Relaxed structures from a DFT study of SF4 adsorbed on bare RuAl(110)

They can include metastable forms and reference structures, such as a clean host or a free molecule. Learned potentials proposed many of the starting structures, and made any amorphous part.

A slab (Al32F4Ru32S), relaxed in r2SCAN+rVV10 with the first 32 atoms held:
69
Lattice="11.9071 0 0 -5.9535 8.4196 0 0 0 27" pbc="T T F"
Al 1.488 0 5
Al 4.465 0 5
Al 7.442 0 5
Al 10.419 0 5
Ru 0 2.105 5
Ru 2.977 2.105 5
Ru 5.954 2.105 5
Ru 8.93 2.105 5
Al -1.488 4.21 5
Al 1.488 4.21 5
Al 4.465 4.21 5
Al 7.442 4.21 5
Ru -2.977 6.315 5
Ru 0 6.315 5
Ru 2.977 6.315 5
Ru 5.954 6.315 5
Ru 0 0 7.105
Ru 2.977 0 7.105
Ru 5.954 0 7.105
Ru 8.93 0 7.105
Al -1.488 2.105 7.105
Al 1.488 2.105 7.105
Al 4.465 2.105 7.105
Al 7.442 2.105 7.105
Ru -2.977 4.21 7.105
Ru 0 4.21 7.105
Ru 2.977 4.21 7.105
Ru 5.954 4.21 7.105
Al -4.465 6.315 7.105
Al -1.488 6.315 7.105
Al 1.488 6.315 7.105
Al 4.465 6.315 7.105
Al 4.487 0.007 9.194
Al 7.441 0.017 9.182
Al 10.408 0.004 9.202
Ru -0.004 2.108 9.185
Ru 2.975 2.1 9.209
Ru 5.958 2.117 9.175
Ru 8.932 2.11 9.182
Al -1.5 4.221 9.181
Al 1.493 4.201 9.199
Al 4.458 4.212 9.19
Al 7.453 4.22 9.195
Ru -2.976 6.328 9.185
Ru 0.013 6.317 9.217
Ru 2.961 6.316 9.242
Ru 5.956 6.312 9.181
Al -4.475 8.418 9.191
Ru 8.861 0.049 11.295
Ru 6.002 0.057 11.286
Al 10.37 2.048 11.279
Al 1.489 2.059 11.273
Al 4.506 2.058 11.252
Al 7.443 2.188 11.253
Ru -0.059 4.125 11.258
Ru -2.954 4.232 11.29
Ru 5.955 4.229 11.262
Al 1.471 6.133 11.325
Al -1.47 6.309 11.273
Al 4.468 6.331 11.257
Al 7.438 6.313 11.291
Ru -2.964 8.378 11.268
Ru 5.953 8.409 11.288
Ru 3.007 4.137 11.524
F 1.587 7.14 12.771
S 2.981 4.208 13.532
F 1.644 4.268 14.41
F 3.648 5.356 14.431
F 3.596 3.086 14.503

A slab (Al32F4Ru32S), relaxed in r2SCAN+rVV10 with the first 32 atoms held:
69
Lattice="11.9071 0 0 -5.9535 8.4196 0 0 0 27" pbc="T T F"
Al 1.488 0 5
Al 4.465 0 5
Al 7.442 0 5
Al 10.419 0 5
Ru 0 2.105 5
Ru 2.977 2.105 5
Ru 5.954 2.105 5
Ru 8.93 2.105 5
Al -1.488 4.21 5
Al 1.488 4.21 5
Al 4.465 4.21 5
Al 7.442 4.21 5
Ru -2.977 6.315 5
Ru 0 6.315 5
Ru 2.977 6.315 5
Ru 5.954 6.315 5
Ru 0 0 7.105
Ru 2.977 0 7.105
Ru 5.954 0 7.105
Ru 8.93 0 7.105
Al -1.488 2.105 7.105
Al 1.488 2.105 7.105
Al 4.465 2.105 7.105
Al 7.442 2.105 7.105
Ru -2.977 4.21 7.105
Ru 0 4.21 7.105
Ru 2.977 4.21 7.105
Ru 5.954 4.21 7.105
Al -4.465 6.315 7.105
Al -1.488 6.315 7.105
Al 1.488 6.315 7.105
Al 4.465 6.315 7.105
Al 4.467 0.001 9.179
Al 7.436 0.003 9.185
Ru -0.002 2.104 9.185
Ru 2.979 2.115 9.21
Ru 5.958 2.12 9.194
Ru 8.931 2.109 9.191
Al -1.475 4.208 9.196
Al 1.479 4.211 9.206
Al 4.484 4.212 9.241
Al 7.423 4.209 9.179
Ru -2.977 6.307 9.192
Ru -0.004 6.315 9.184
Ru 2.976 6.307 9.212
Ru 5.96 6.298 9.193
Al -4.467 8.418 9.187
Al 4.472 8.416 9.181
Al 4.476 2.104 11.25
Ru 8.889 4.21 11.237
Ru -0.009 0.017 11.284
Ru 8.937 0.02 11.269
Al -1.494 2.131 11.291
Al 1.487 2.091 11.265
Al 7.435 2.074 11.272
Ru -0.015 4.205 11.309
Al -4.473 6.345 11.271
Al -1.49 6.281 11.29
Al 1.473 6.329 11.264
Al 4.484 6.327 11.25
Ru -2.96 8.397 11.278
Ru -0.02 8.409 11.28
Ru 2.961 4.218 11.503
Ru 6.008 4.209 11.492
F 5.863 4.182 13.422
S 2.87 4.207 13.522
F 1.468 4.203 14.309
F 3.434 3.063 14.473
F 3.437 5.34 14.483

A slab (Al32F4Ru32S), relaxed in r2SCAN+rVV10 with the first 32 atoms held:
69
Lattice="11.9071 0 0 -5.9535 8.4196 0 0 0 27" pbc="T T F"
Al 1.488 0 5
Al 4.465 0 5
Al 7.442 0 5
Al 10.419 0 5
Ru 0 2.105 5
Ru 2.977 2.105 5
Ru 5.954 2.105 5
Ru 8.93 2.105 5
Al -1.488 4.21 5
Al 1.488 4.21 5
Al 4.465 4.21 5
Al 7.442 4.21 5
Ru -2.977 6.315 5
Ru 0 6.315 5
Ru 2.977 6.315 5
Ru 5.954 6.315 5
Ru 0 0 7.105
Ru 2.977 0 7.105
Ru 5.954 0 7.105
Ru 8.93 0 7.105
Al -1.488 2.105 7.105
Al 1.488 2.105 7.105
Al 4.465 2.105 7.105
Al 7.442 2.105 7.105
Ru -2.977 4.21 7.105
Ru 0 4.21 7.105
Ru 2.977 4.21 7.105
Ru 5.954 4.21 7.105
Al -4.465 6.315 7.105
Al -1.488 6.315 7.105
Al 1.488 6.315 7.105
Al 4.465 6.315 7.105
Al 4.444 0.021 9.177
Ru 2.953 2.107 9.216
Ru 5.962 2.107 9.209
Al -1.491 4.224 9.221
Al 1.504 4.222 9.159
Al 4.479 4.201 9.193
Al 7.427 4.207 9.17
Ru -2.975 6.307 9.176
Ru 0.001 6.324 9.177
Ru 2.978 6.311 9.172
Ru 5.953 6.308 9.161
Al -4.481 8.414 9.198
Al 1.498 8.412 9.199
Al 4.482 8.412 9.184
Ru 0.006 2.109 9.261
Ru 8.93 2.121 9.269
Al 4.541 6.218 11.226
Al 7.422 6.34 11.193
Al -1.552 6.387 11.186
Al 7.432 1.866 11.298
Al 4.452 2.147 11.252
Al -1.469 2.236 11.256
Al 1.484 2.309 11.339
Ru 6.035 4.227 11.296
Ru 2.965 4.284 11.275
Al 1.504 6.375 11.266
Ru 3.057 8.292 11.265
Ru 5.928 8.316 11.345
Ru -2.996 8.4 11.287
Ru -0.074 8.372 11.268
Ru -0.018 4.329 11.397
Ru -2.998 4.301 11.473
F 1.464 1.161 12.688
F 10.377 1.153 12.651
F 7.49 2.907 12.724
S -1.422 4.477 13.084
F -1.641 3.236 14.191

A slab (Al32F4Ru32S), relaxed in r2SCAN+rVV10 with the first 32 atoms held:
69
Lattice="11.9071 0 0 -5.9535 8.4196 0 0 0 27" pbc="T T F"
Al 1.488 0 5
Al 4.465 0 5
Al 7.442 0 5
Al 10.419 0 5
Ru 0 2.105 5
Ru 2.977 2.105 5
Ru 5.954 2.105 5
Ru 8.93 2.105 5
Al -1.488 4.21 5
Al 1.488 4.21 5
Al 4.465 4.21 5
Al 7.442 4.21 5
Ru -2.977 6.315 5
Ru 0 6.315 5
Ru 2.977 6.315 5
Ru 5.954 6.315 5
Ru 0 0 7.105
Ru 2.977 0 7.105
Ru 5.954 0 7.105
Ru 8.93 0 7.105
Al -1.488 2.105 7.105
Al 1.488 2.105 7.105
Al 4.465 2.105 7.105
Al 7.442 2.105 7.105
Ru -2.977 4.21 7.105
Ru 0 4.21 7.105
Ru 2.977 4.21 7.105
Ru 5.954 4.21 7.105
Al -4.465 6.315 7.105
Al -1.488 6.315 7.105
Al 1.488 6.315 7.105
Al 4.465 6.315 7.105
Al 1.49 0.001 9.179
Al 4.46 0.003 9.185
Ru 0.002 2.115 9.21
Ru 2.981 2.12 9.194
Ru 5.954 2.109 9.191
Ru 8.928 2.104 9.185
Al -1.498 4.211 9.206
Al 1.508 4.212 9.241
Al 4.447 4.209 9.178
Al 7.456 4.207 9.197
Ru -2.981 6.315 9.184
Ru 0 6.307 9.212
Ru 2.984 6.298 9.193
Ru 5.953 6.307 9.192
Al 1.496 8.416 9.181
Al 4.463 8.418 9.187
Al 1.5 2.105 11.25
Ru 5.911 4.211 11.237
Al 1.507 6.327 11.25
Ru 5.96 0.02 11.269
Ru 8.921 0.017 11.284
Al 4.457 2.074 11.272
Al 7.435 2.131 11.291
Al 10.418 2.091 11.265
Ru 8.915 4.204 11.31
Al -1.504 6.329 11.263
Al 4.457 6.346 11.271
Al 7.441 6.28 11.29
Ru -5.936 8.397 11.278
Ru -2.997 8.409 11.28
Ru -0.016 4.218 11.502
Ru 3.032 4.209 11.494
F 2.883 4.199 13.424
S -0.112 4.212 13.522
F -1.517 4.219 14.304
F 0.442 3.066 14.476
F 0.458 5.342 14.484

A slab (Al32F4Ru32S), relaxed in r2SCAN+rVV10 with the first 32 atoms held:
69
Lattice="11.9071 0 0 -5.9535 8.4196 0 0 0 27" pbc="T T F"
Al 1.488 0 5
Al 4.465 0 5
Al 7.442 0 5
Al 10.419 0 5
Ru 0 2.105 5
Ru 2.977 2.105 5
Ru 5.954 2.105 5
Ru 8.93 2.105 5
Al -1.488 4.21 5
Al 1.488 4.21 5
Al 4.465 4.21 5
Al 7.442 4.21 5
Ru -2.977 6.315 5
Ru 0 6.315 5
Ru 2.977 6.315 5
Ru 5.954 6.315 5
Ru 0 0 7.105
Ru 2.977 0 7.105
Ru 5.954 0 7.105
Ru 8.93 0 7.105
Al -1.488 2.105 7.105
Al 1.488 2.105 7.105
Al 4.465 2.105 7.105
Al 7.442 2.105 7.105
Ru -2.977 4.21 7.105
Ru 0 4.21 7.105
Ru 2.977 4.21 7.105
Ru 5.954 4.21 7.105
Al -4.465 6.315 7.105
Al -1.488 6.315 7.105
Al 1.488 6.315 7.105
Al 4.465 6.315 7.105
Al 1.496 0.003 9.19
Al 7.453 0.01 9.177
Al 10.408 0.012 9.195
Ru -0.002 2.105 9.181
Ru 2.992 2.106 9.243
Ru 5.941 2.106 9.215
Ru 8.93 2.118 9.185
Al -1.478 4.209 9.19
Al 1.5 4.216 9.201
Al 4.466 4.226 9.181
Al 7.421 4.218 9.197
Ru -2.974 6.31 9.211
Ru 0.003 6.319 9.184
Ru 2.975 6.32 9.181
Ru 5.949 6.329 9.176
Al -1.493 8.41 9.199
Ru -0.001 0.016 11.263
Ru 8.898 0.03 11.288
Al 4.486 1.919 11.326
Al -1.483 2.099 11.29
Al 1.481 2.118 11.256
Al 7.423 2.12 11.274
Ru 0 4.199 11.286
Ru 8.93 4.176 11.272
Ru 3.044 4.254 11.298
Ru 5.898 4.27 11.282
Al -1.478 6.279 11.274
Al 1.54 6.254 11.276
Al 7.401 6.263 11.256
Al 4.453 6.4 11.254
Ru 0.072 8.341 11.258
Ru -3.009 8.343 11.526
F 4.336 2.933 12.767
S 2.969 0.012 13.534
F 4.304 0.079 14.412
F 2.298 1.166 14.423
F -3.599 7.314 14.511

A slab (Al32F4Ru32S), relaxed in r2SCAN+rVV10 with the first 32 atoms held:
69
Lattice="11.9071 0 0 -5.9535 8.4196 0 0 0 27" pbc="T T F"
Al 1.488 0 5
Al 4.465 0 5
Al 7.442 0 5
Al 10.419 0 5
Ru 0 2.105 5
Ru 2.977 2.105 5
Ru 5.954 2.105 5
Ru 8.93 2.105 5
Al -1.488 4.21 5
Al 1.488 4.21 5
Al 4.465 4.21 5
Al 7.442 4.21 5
Ru -2.977 6.315 5
Ru 0 6.315 5
Ru 2.977 6.315 5
Ru 5.954 6.315 5
Ru 0 0 7.105
Ru 2.977 0 7.105
Ru 5.954 0 7.105
Ru 8.93 0 7.105
Al -1.488 2.105 7.105
Al 1.488 2.105 7.105
Al 4.465 2.105 7.105
Al 7.442 2.105 7.105
Ru -2.977 4.21 7.105
Ru 0 4.21 7.105
Ru 2.977 4.21 7.105
Ru 5.954 4.21 7.105
Al -4.465 6.315 7.105
Al -1.488 6.315 7.105
Al 1.488 6.315 7.105
Al 4.465 6.315 7.105
Al 1.492 0.001 9.188
Al 10.415 0.002 9.187
Ru -0.001 2.107 9.192
Ru 2.98 2.11 9.19
Ru 5.954 2.103 9.192
Ru 8.928 2.11 9.191
Al -1.476 4.209 9.207
Al 1.476 4.21 9.204
Al 4.471 4.21 9.19
Al 7.436 4.21 9.188
Ru -2.978 6.31 9.192
Ru -0.001 6.313 9.192
Ru 2.979 6.311 9.19
Ru 5.954 6.317 9.192
Al -1.491 8.418 9.188
Al 1.492 8.419 9.188
Ru 2.978 0 11.289
Ru 5.954 -0.001 11.281
Ru 8.932 0.001 11.292
Ru 11.904 0.001 11.281
Al 1.492 2.099 11.267
Al 4.468 2.102 11.289
Al 7.44 2.101 11.288
Al 10.415 2.107 11.275
Ru 0.004 4.209 11.35
Ru 2.989 4.208 11.277
Ru 5.954 4.21 11.296
Ru 8.915 4.211 11.277
Al -4.468 6.321 11.289
Al -1.491 6.315 11.279
Al 1.492 6.319 11.268
Al 4.466 6.316 11.288
F -0.074 4.288 13.857
F 2.083 4.567 14.496
F 0.94 2.458 14.713
S 0.878 3.92 15.242
F 1.906 3.486 16.446

A slab (Al32F4Ru32S), relaxed in r2SCAN+rVV10 with the first 32 atoms held:
69
Lattice="11.9071 0 0 -5.9535 8.4196 0 0 0 27" pbc="T T F"
Al 1.488 0 5
Al 4.465 0 5
Al 7.442 0 5
Al 10.419 0 5
Ru 0 2.105 5
Ru 2.977 2.105 5
Ru 5.954 2.105 5
Ru 8.93 2.105 5
Al -1.488 4.21 5
Al 1.488 4.21 5
Al 4.465 4.21 5
Al 7.442 4.21 5
Ru -2.977 6.315 5
Ru 0 6.315 5
Ru 2.977 6.315 5
Ru 5.954 6.315 5
Ru 0 0 7.105
Ru 2.977 0 7.105
Ru 5.954 0 7.105
Ru 8.93 0 7.105
Al -1.488 2.105 7.105
Al 1.488 2.105 7.105
Al 4.465 2.105 7.105
Al 7.442 2.105 7.105
Ru -2.977 4.21 7.105
Ru 0 4.21 7.105
Ru 2.977 4.21 7.105
Ru 5.954 4.21 7.105
Al -4.465 6.315 7.105
Al -1.488 6.315 7.105
Al 1.488 6.315 7.105
Al 4.465 6.315 7.105
Al 4.484 0.006 9.149
Al 7.427 0.01 9.165
Ru 2.967 2.097 9.235
Ru 5.956 2.109 9.183
Ru 8.948 2.097 9.216
Al -1.478 4.219 9.169
Al 1.475 4.21 9.219
Al 4.448 4.199 9.189
Al 7.461 4.193 9.199
Ru -2.978 6.326 9.182
Ru 0.007 6.319 9.188
Ru 2.961 6.31 9.221
Ru 5.968 6.299 9.174
Al -4.467 8.409 9.212
Al 4.457 8.401 9.155
Ru -0.012 2.099 9.262
Ru 8.897 0.007 11.234
Al 7.475 6.196 11.227
Al 4.469 6.296 11.223
Al -1.458 6.389 11.238
Ru 5.923 0.069 11.272
Al 1.48 1.986 11.251
Al 4.449 2.146 11.276
Al 7.443 2.163 11.282
Ru 2.972 4.246 11.309
Ru 5.936 4.218 11.269
Ru -2.89 4.267 11.258
Ru -0.126 4.294 11.335
Al 1.385 6.391 11.329
Al 10.425 1.909 11.365
Ru 5.978 8.305 11.385
Ru -2.96 8.397 11.401
F 1.506 3.141 12.594
F -1.372 2.994 12.754
F 2.266 5.824 12.764
S -4.451 8.265 13.045
F 1.503 1.083 14.185

A slab (Al32F4Ru32S), relaxed in rev-vdW-DF2 with the first 32 atoms held:
69
Lattice="11.9714 0 0 -5.9857 8.465 0 0 0 27.1458" pbc="T T F"
Al 1.496 0 5.027
Al 4.489 0 5.027
Al 7.482 0 5.027
Al 10.475 0 5.027
Ru 0 2.116 5.027
Ru 2.993 2.116 5.027
Ru 5.986 2.116 5.027
Ru 8.978 2.116 5.027
Al -1.496 4.233 5.027
Al 1.496 4.233 5.027
Al 4.489 4.233 5.027
Al 7.482 4.233 5.027
Ru -2.993 6.349 5.027
Ru 0 6.349 5.027
Ru 2.993 6.349 5.027
Ru 5.986 6.349 5.027
Ru 0 0 7.143
Ru 2.993 0 7.143
Ru 5.986 0 7.143
Ru 8.978 0 7.143
Al -1.496 2.116 7.143
Al 1.496 2.116 7.143
Al 4.489 2.116 7.143
Al 7.482 2.116 7.143
Ru -2.993 4.233 7.143
Ru 0 4.233 7.143
Ru 2.993 4.233 7.143
Ru 5.986 4.233 7.143
Al -4.489 6.349 7.143
Al -1.496 6.349 7.143
Al 1.496 6.349 7.143
Al 4.489 6.349 7.143
Al 1.499 0.001 9.231
Al 4.487 -0.001 9.231
Al 7.485 0 9.232
Al 10.472 0.001 9.231
Ru 0 2.118 9.241
Ru 2.995 2.12 9.239
Ru 5.986 2.115 9.241
Ru 8.977 2.12 9.24
Al -1.486 4.232 9.245
Al 1.486 4.233 9.243
Al 4.493 4.233 9.231
Al 7.478 4.233 9.23
Ru -2.994 6.345 9.241
Ru -0.001 6.348 9.241
Ru 2.995 6.346 9.239
Ru 5.986 6.35 9.241
Ru 2.994 0 11.331
Ru 5.985 -0.001 11.325
Ru 8.98 0 11.333
Ru 11.969 0.001 11.325
Ru 3.003 4.232 11.322
Ru 5.987 4.233 11.333
Ru 8.966 4.233 11.322
Al 1.499 2.112 11.354
Al 4.491 2.114 11.371
Al 7.48 2.112 11.37
Al 10.472 2.116 11.36
Ru 0.003 4.232 11.374
Al -1.499 6.349 11.362
Al -4.491 6.354 11.371
Al 1.499 6.352 11.354
Al 4.49 6.351 11.37
F -0.121 4.313 14.055
F 2.02 4.814 14.717
F 1.107 2.566 14.891
S 0.862 4.025 15.445
F 1.921 3.689 16.691

A slab (Al32F4Ru32S), relaxed in vdW-DF2 with the first 32 atoms held:
69
Lattice="12.2309 0 0 -6.1155 8.6486 0 0 0 27.7344" pbc="T T F"
Al 1.528 0 5.136
Al 4.586 0 5.136
Al 7.644 0 5.136
Al 10.702 0 5.136
Ru 0 2.162 5.136
Ru 3.058 2.162 5.136
Ru 6.116 2.162 5.136
Ru 9.173 2.162 5.136
Al -1.529 4.324 5.136
Al 1.529 4.324 5.136
Al 4.586 4.324 5.136
Al 7.644 4.324 5.136
Ru -3.058 6.487 5.136
Ru 0 6.487 5.136
Ru 3.058 6.487 5.136
Ru 6.116 6.487 5.136
Ru 0 0 7.298
Ru 3.058 0 7.298
Ru 6.116 0 7.298
Ru 9.173 0 7.298
Al -1.528 2.162 7.298
Al 1.529 2.162 7.298
Al 4.586 2.162 7.298
Al 7.644 2.162 7.298
Ru -3.058 4.324 7.298
Ru 0 4.324 7.298
Ru 3.058 4.324 7.298
Ru 6.116 4.324 7.298
Al -4.586 6.487 7.298
Al -1.528 6.487 7.298
Al 1.529 6.487 7.298
Al 4.586 6.487 7.298
Al 4.615 0.034 9.321
Al 1.487 0.014 9.424
Ru 6.134 2.163 9.447
Ru 9.157 2.182 9.42
Al -1.547 4.345 9.431
Al 1.489 4.314 9.351
Al 4.632 4.296 9.407
Al 7.639 4.346 9.447
Ru 6.112 6.492 9.427
Al 1.545 8.621 9.378
Al 4.591 8.64 9.439
Ru -0.023 2.161 9.485
Ru 3.056 2.171 9.541
Ru 3.049 6.44 9.51
Ru -3.044 6.517 9.454
Ru 0.007 6.478 9.527
Ru 2.965 4.536 11.411
Ru -2.875 8.343 11.421
Ru 6.128 0.132 11.465
Ru 0.075 4.037 11.493
Ru 0.03 0.029 11.602
Al 10.468 2.092 11.64
Al 7.641 2.276 11.643
Ru -3.057 4.394 11.573
Ru 6.07 4.368 11.584
Al 7.57 6.484 11.641
Al 4.636 6.625 11.615
Ru 2.888 8.604 11.552
Al 4.594 2.264 11.692
Al 1.825 1.961 11.807
Al -1.232 6.278 11.807
F 3.259 2.105 13.067
S -0.038 2.09 13.224
F 2.288 5.655 13.396
F -0.203 6.609 13.37
Al 1.549 7.249 13.427
F 1.687 7.984 14.93

A slab (Al32F4Ru32S), relaxed in rev-vdW-DF2 with the first 32 atoms held:
69
Lattice="11.9714 0 0 -5.9857 8.465 0 0 0 27.1458" pbc="T T F"
Al 1.496 0 5.027
Al 4.489 0 5.027
Al 7.482 0 5.027
Al 10.475 0 5.027
Ru 0 2.116 5.027
Ru 2.993 2.116 5.027
Ru 5.986 2.116 5.027
Ru 8.978 2.116 5.027
Al -1.496 4.233 5.027
Al 1.496 4.233 5.027
Al 4.489 4.233 5.027
Al 7.482 4.233 5.027
Ru -2.993 6.349 5.027
Ru 0 6.349 5.027
Ru 2.993 6.349 5.027
Ru 5.986 6.349 5.027
Ru 0 0 7.143
Ru 2.993 0 7.143
Ru 5.986 0 7.143
Ru 8.978 0 7.143
Al -1.496 2.116 7.143
Al 1.496 2.116 7.143
Al 4.489 2.116 7.143
Al 7.482 2.116 7.143
Ru -2.993 4.233 7.143
Ru 0 4.233 7.143
Ru 2.993 4.233 7.143
Ru 5.986 4.233 7.143
Al -4.489 6.349 7.143
Al -1.496 6.349 7.143
Al 1.496 6.349 7.143
Al 4.489 6.349 7.143
Al 1.487 0.007 9.243
Al 4.494 0.001 9.178
Al 10.465 0.009 9.187
Ru -0.008 2.115 9.243
Ru 3.003 2.102 9.247
Al -1.504 4.234 9.249
Al 1.503 4.21 9.194
Al 7.491 4.265 9.181
Ru -2.983 6.366 9.237
Ru 6.008 2.109 9.273
Ru 8.953 2.118 9.277
Al 4.489 4.218 9.25
Ru 0.015 6.343 9.264
Ru 2.994 6.347 9.31
Ru 5.966 6.36 9.271
Al 1.504 8.459 9.277
Ru 11.792 0.06 11.297
Ru 0.088 4.126 11.293
Ru 2.891 4.09 11.306
Ru 6.122 4.285 11.274
Ru -3.087 4.374 11.298
Al 1.49 6.386 11.337
Al -4.5 6.534 11.341
Ru -2.836 8.443 11.312
Al 1.495 1.922 11.361
Al 7.496 2.04 11.38
Al 4.511 2.193 11.367
Al -1.545 2.265 11.358
Al 4.488 6.122 11.41
Al -1.459 6.251 11.36
Ru 5.937 0 11.454
Ru 9.027 0.085 11.483
F 7.431 3.112 12.807
F 1.714 5.458 12.843
F 4.501 7.045 12.903
S 1.46 8.376 13.115
F 7.364 1.097 14.34

A slab (Al32F4Ru32S), relaxed in vdW-DF2 with the first 32 atoms held:
69
Lattice="12.2309 0 0 -6.1155 8.6486 0 0 0 27.7344" pbc="T T F"
Al 1.528 0 5.136
Al 4.586 0 5.136
Al 7.644 0 5.136
Al 10.702 0 5.136
Ru 0 2.162 5.136
Ru 3.058 2.162 5.136
Ru 6.116 2.162 5.136
Ru 9.173 2.162 5.136
Al -1.529 4.324 5.136
Al 1.529 4.324 5.136
Al 4.586 4.324 5.136
Al 7.644 4.324 5.136
Ru -3.058 6.487 5.136
Ru 0 6.487 5.136
Ru 3.058 6.487 5.136
Ru 6.116 6.487 5.136
Ru 0 0 7.298
Ru 3.058 0 7.298
Ru 6.116 0 7.298
Ru 9.173 0 7.298
Al -1.528 2.162 7.298
Al 1.529 2.162 7.298
Al 4.586 2.162 7.298
Al 7.644 2.162 7.298
Ru -3.058 4.324 7.298
Ru 0 4.324 7.298
Ru 3.058 4.324 7.298
Ru 6.116 4.324 7.298
Al -4.586 6.487 7.298
Al -1.528 6.487 7.298
Al 1.529 6.487 7.298
Al 4.586 6.487 7.298
Al 1.52 0.007 9.435
Al 4.59 0.001 9.377
Al 10.691 0.01 9.391
Ru 3.067 2.143 9.434
Ru -0.008 2.161 9.429
Al -1.537 4.327 9.441
Al 1.536 4.301 9.396
Al 4.588 4.307 9.443
Al 7.655 4.361 9.381
Ru -3.048 6.508 9.424
Ru 6.139 2.15 9.476
Ru 9.145 2.164 9.482
Ru 0.017 6.482 9.465
Ru 3.06 6.488 9.53
Ru 6.093 6.503 9.47
Al 1.538 8.643 9.483
Ru 12.065 0.079 11.54
Ru 2.975 4.144 11.55
Ru 0.07 4.193 11.538
Ru 6.247 4.386 11.513
Ru -3.128 4.495 11.541
Al 1.529 1.962 11.601
Al 7.659 2.07 11.61
Al 4.613 2.226 11.602
Al -1.585 2.308 11.596
Al -1.486 6.396 11.593
Al 1.515 6.533 11.564
Al -4.599 6.679 11.578
Ru -2.906 8.625 11.56
Al 4.582 6.219 11.654
Ru -0.047 8.645 11.733
Ru 9.209 0.101 11.767
F 7.595 3.132 13.041
F 1.694 5.609 13.077
F 4.535 7.114 13.164
S 1.476 8.545 13.464
F 7.484 1.154 14.695
